ZrIrP (F-43m)

This crystal was derived from ZrIrSb (F-43m; itself a constructed crystal) by replacing Sb by P.

Structure relaxed by r2SCAN in our DFT code. Also run on that structure: the hybrid HSE06 (our DFT code). Relaxed separately: PBEsol (our DFT code).

Computing times, on virtual CPUs of a shared AMD EPYC server
Method | k-points | One run
r2SCAN (our DFT code) | 8×8×8 | 10 s on 1 CPU
PBEsol (our DFT code) | 8×8×8 | 8.5 s on 1 CPU
r2SCAN+D3(BJ)+SOC (our DFT code) | 8×8×8 | 22 s on 1 CPU
TASK (GPAW) | 8×8×8 | not given
HSE06 (our DFT code) | 4×4×4 | 18 s on 1 CPU
DD-RSH-CAM (our DFT code) | 4×4×4 | 24 s on 1 CPU
RPA@r2SCAN (VASP) | n/a | not given
One run is the wall time to compute the 3-atom cell from scratch, at fixed geometry with those k-points, plus any analysis of its bands, orbitals and charges, which differs between methods. One run of DD-RSH-CAM (our DFT code) leaves out the run for its permittivity. The RPA's time for a cell covers about twenty starts of its program, on the primitive cell and several k-meshes, which count as one run.

Spin-orbit coupling is left out of the properties listed below, though the crystal holds Ir. The formation energy's elemental references include orthorhombic P. For the thermal conductivity, force constants were fitted to randomly displaced supercells, with k-meshes of their own, for the phonons' Boltzmann equation with three-phonon, four-phonon and isotope scattering. The crystal is perfect, ordered and at its 0 K volume, and conduction and scattering by electrons are left out. With r2SCAN or PBEsol, half of about 90 measured crystals came within a fifth and nine in ten within a factor of 2, not counting the softest and most anharmonic, for which no value is given. A learned potential lacks long-range dipole forces, and is typically 10 to 25% from DFT.

The crystal is cubic (F-43m). Its primitive cell in extended XYZ format, in Å:
3
Lattice="0 3.0066 3.0066 3.0066 0 3.0066 3.0066 3.0066 0" pbc="T T T"
Zr 0 0 0
P 3.007 3.007 3.007
Ir 4.51 4.51 4.51

At 0 K, r2SCAN finds no imaginary vibration at the zone centre. The RPA's numerical error is about 5 meV per atom in a crystal with a clear gap and 15 in one without, or at times three times that, so it doesn't resolve smaller differences. In RPA@r2SCAN (VASP), at the r2SCAN geometry, this crystal's formation energy from the elements is −0.940 eV/atom.

Band gap (eV): r2SCAN gives 1.19, HSE06 gives 1.59, PBEsol gives 1.00
Formation energy (eV/atom): r2SCAN gives −1.083, PBEsol gives −0.960
Volume per atom (Å³): r2SCAN gives 18.12, PBEsol gives 17.78
Mean lattice thermal conductivity at 300 K (W/(m K)): r2SCAN gives 8.8

In r2SCAN the gap is direct; the valence edge is mainly Zr d; the conduction edge is mainly P s, Zr s and Ir s. The machine-learned potential PET-OMAD-S disagrees on the mean lattice thermal conductivity at 300 K, giving 5.8 W/(m K).